Relaxed point defects in Ti8CN2 (C2/m)

Each is one defect in a periodic cell, named by the atoms that it adds and removes. Nearby atoms may have rearranged, and its site needn't be the most stable one. Unless it was free, the lattice is the bulk crystal's, which may come from another functional.

Se in place of one Ti atom (C6N12SeTi47), relaxed in r2SCAN:
66
Lattice="9.4513 0 0.0107 -4.6072 -3.5154 -9.0365 0.1185 7.0308 -9.0312" pbc="T T T"
N 1.422 3.435 -16.979
Ti 3.369 3.493 -16.873
Ti -2.819 3.495 -14.706
Ti -0.813 1.446 -14.64
Ti 3.958 2.031 -14.624
Ti 1.247 3.482 -14.606
N -0.817 3.432 -14.381
C 0.188 0.009 -13.539
C 4.947 3.504 -13.55
Ti 5.928 4.969 -12.46
Ti 1.186 5.538 -12.46
N -3.513 -0.016 -12.416
Ti -1.503 -0.008 -12.369
Ti 3.867 0.003 -12.412
Ti 1.188 1.442 -12.413
Ti 5.897 2.027 -12.417
N 1.227 3.486 -12.372
Ti 3.239 3.482 -12.379
Ti -0.842 3.5 -12.333
Ti -0.855 -1.513 -10.173
Ti 1.795 -0.075 -10.195
N 3.805 -0.017 -10.16
Ti 5.865 0.037 -10.176
Ti 6.529 3.53 -10.177
Ti 3.849 4.975 -10.162
Ti 3.91 -2.058 -10.121
Ti -0.879 1.45 -10.123
Ti 3.851 2.031 -10.135
N -0.903 3.501 -10.129
Ti 1.18 3.512 -10.15
Ti -0.807 5.55 -10.106
C 0.093 -0.04 -9.038
C 4.807 3.555 -9.023
C 0.225 7.017 -9.031
Ti 1.215 5.51 -7.966
Se -1.401 -2.531 -7.871
Ti 5.726 -1.935 -7.935
Ti 1.025 -1.602 -7.936
Ti 3.772 0.025 -7.903
N 5.843 0.066 -7.897
Ti 1.069 1.419 -7.944
Ti 5.795 2.093 -7.924
Ti -0.918 3.515 -7.898
N 1.138 3.473 -7.894
Ti 5.831 5.022 -7.913
Ti -1.593 0.136 -7.831
Ti 3.137 3.37 -7.849
Ti 1.726 -0.028 -5.729
N 3.741 -0.01 -5.675
Ti 6.483 3.538 -5.694
Ti 3.817 -2.055 -5.6
Ti 5.814 0.041 -5.61
Ti -0.939 1.463 -5.578
Ti 3.793 2.042 -5.593
Ti 1.119 3.517 -5.639
N 8.498 3.506 -5.633
Ti -0.953 -1.501 -5.548
C 0.064 -0.025 -4.518
Ti 3.769 -0.009 -3.467
Ti 5.8 2.041 -3.45
N 5.841 -0.009 -3.4
Ti 1.063 1.456 -3.439
Ti 7.848 -0.014 -3.295
N 3.753 -0.062 -1.405
Ti 1.746 -0.026 -1.247
Ti 5.785 0.004 -1.173

Se in place of one C atom (C5N12SeTi48), relaxed in r2SCAN:
66
Lattice="9.4513 0 0.0107 -4.6072 -3.5154 -9.0365 0.1185 7.0308 -9.0312" pbc="T T T"
Ti -0.824 3.517 -16.932
N 1.188 3.518 -16.891
Ti 3.116 3.519 -16.714
Ti -2.847 3.515 -14.713
N -0.855 3.514 -14.661
Ti -0.829 1.459 -14.648
Ti 3.918 2.04 -14.612
Ti 1.185 3.518 -14.624
C 0.182 0.002 -13.545
C 4.904 3.526 -13.536
Ti 1.172 1.478 -12.47
Ti 5.903 2.04 -12.469
Ti 1.168 5.553 -12.469
N -3.517 0.001 -12.419
Ti -1.502 -0.012 -12.358
Ti 3.859 0.031 -12.437
Ti -0.872 3.488 -12.429
N 1.205 3.514 -12.413
Ti 5.924 4.978 -12.436
Ti 3.223 3.531 -12.345
Ti 3.655 -1.894 -10.228
Ti 5.89 0.031 -10.163
Ti 1.791 0.107 -10.224
N 3.818 0.073 -10.166
N -0.91 3.446 -10.168
Ti 6.514 3.409 -10.216
Ti 1.164 3.49 -10.169
Ti 8.377 5.414 -10.225
Ti -0.871 -1.459 -10.115
Ti -0.855 1.44 -10.141
Ti 3.869 2.079 -10.134
Ti 3.855 4.979 -10.107
C 0.124 -0.017 -9.031
C 4.847 3.536 -9.023
Se 0.122 7.03 -9.03
Ti 1.116 -1.459 -7.946
Ti 3.806 0.03 -7.885
N 5.879 0.073 -7.887
Ti 1.1 1.441 -7.92
Ti 5.826 2.079 -7.914
N 1.153 3.446 -7.887
Ti -0.919 3.49 -7.892
Ti 5.842 4.979 -7.939
Ti -3.411 -1.896 -7.831
Ti -1.545 0.108 -7.839
Ti 3.18 3.41 -7.829
Ti 1.318 5.414 -7.824
Ti 1.748 -0.01 -5.709
Ti 6.473 3.533 -5.698
Ti 3.801 -2.033 -5.585
Ti -0.953 -1.458 -5.618
N 3.766 0.006 -5.641
Ti 5.842 0.031 -5.626
Ti -0.933 1.48 -5.587
Ti 3.799 2.042 -5.584
Ti 1.11 3.488 -5.616
N 8.487 3.519 -5.637
C 0.066 -0.006 -4.518
Ti 3.786 0.002 -3.43
N 5.825 0.006 -3.394
Ti 1.052 1.48 -3.441
Ti 5.8 2.061 -3.408
Ti 7.816 0.005 -3.342
Ti 1.855 0.002 -1.34
N 3.783 0.003 -1.162
Ti 5.794 0.004 -1.122

Se in place of one N atom (C6N11SeTi48), relaxed in r2SCAN:
66
Lattice="9.4513 0 0.0107 -4.6072 -3.5154 -9.0365 0.1185 7.0308 -9.0312" pbc="T T T"
Ti -0.783 3.515 -17.18
N 1.302 3.516 -16.977
Ti 3.322 3.521 -16.868
Ti -3.163 3.523 -14.859
Ti -0.839 1.21 -14.676
Se -0.862 3.516 -14.663
Ti 1.505 3.513 -14.673
Ti 3.873 2.043 -14.598
C 4.846 3.515 -13.49
Ti 5.913 2.048 -12.453
Ti 5.918 4.98 -12.456
Ti 1.153 5.554 -12.47
N -3.521 0.015 -12.408
Ti -1.507 -0.01 -12.352
Ti 3.868 0.011 -12.396
Ti 1.157 1.467 -12.45
N 1.197 3.51 -12.35
Ti 3.2 3.511 -12.308
Ti -0.858 3.513 -12.169
Ti -0.872 -1.463 -10.152
Ti 1.807 0.018 -10.208
N 3.815 0.005 -10.156
Ti 5.879 0.021 -10.152
Ti 6.512 3.507 -10.19
Ti 3.85 -2.035 -10.124
Ti -0.878 1.458 -10.105
Ti 3.859 2.042 -10.111
N -0.915 3.513 -10.087
Ti 1.166 3.501 -10.12
Ti 3.859 4.976 -10.128
Ti -0.881 5.569 -10.101
C 0.118 -0.015 -9.04
C 4.838 3.523 -9.026
Ti -3.593 -2.023 -8.018
Ti 1.132 5.544 -7.999
Ti 1.106 -1.477 -7.943
Ti 3.799 0 -7.907
N 5.858 0.02 -7.902
Ti -1.586 0.07 -7.877
Ti 1.082 1.448 -7.92
Ti 5.805 2.06 -7.912
Ti 3.141 3.437 -7.861
Ti -0.927 3.517 -7.906
N 1.136 3.495 -7.892
Ti 5.823 4.996 -7.925
Ti -0.957 -1.209 -5.655
Ti 1.756 0.027 -5.698
Ti 6.478 3.49 -5.685
Ti 3.753 -2.043 -5.566
N 3.766 -0.019 -5.64
Ti 5.843 -0.012 -5.644
Ti -0.945 1.517 -5.597
Ti 3.784 1.999 -5.588
Ti 1.114 3.525 -5.647
N 8.488 3.535 -5.63
C 0.092 0.068 -4.49
C 4.817 3.448 -4.475
Ti 3.764 -0.011 -3.377
N 5.825 -0.011 -3.378
Ti 1.069 1.495 -3.409
Ti 5.806 2.031 -3.391
Ti 7.836 0.016 -3.312
Ti 1.683 -0.011 -1.231
N 3.706 -0.001 -1.209
Ti 5.787 -0.009 -1.139
C 0.019 0.006 -0.03
